Relaxed surfaces of Ta3Hg2Se6 (P3m1)

Miller indices refer to the conventional cell with roughly a = 3.4 Å, c = 25.0 Å. A slab's termination, or an adsorbate's site, needn't be the most stable one. Unless it was free, the lattice is the bulk crystal's, which may come from another functional.

A (0001) slab (2 Hg, 6 Se and 3 Ta atoms), relaxed in PBEsol with the first 5 atoms held:
11
Lattice="3.405 0 0 -1.7025 2.9488 0 0 0 36.8983" pbc="T T F"
Hg 0 0 13.783
Se 0 1.966 16.762
Ta 0 0 18.435
Se 0 1.966 20.109
Hg 0 0 23.101
Se 0 1.966 7.459
Ta 0 0 9.133
Se 0 1.966 10.807
Se 1.703 0.983 26.091
Ta 0 0 27.766
Se 1.703 0.983 29.439

A (0001) slab (2 Hg, 6 Se and 3 Ta atoms), relaxed in PBEsol with the first 6 atoms held:
11
Lattice="3.405 0 0 -1.7025 2.9488 0 0 0 36.8866" pbc="T T F"
Hg 0 0 13.789
Se 1.703 0.983 16.789
Ta 0 0 18.47
Se 1.703 0.983 20.137
Se 0 1.966 23.103
Ta 0 0 24.77
Se 0 1.966 7.445
Ta 0 0 9.117
Se 0 1.966 10.791
Se 0 1.966 26.453
Hg 0 0 29.411
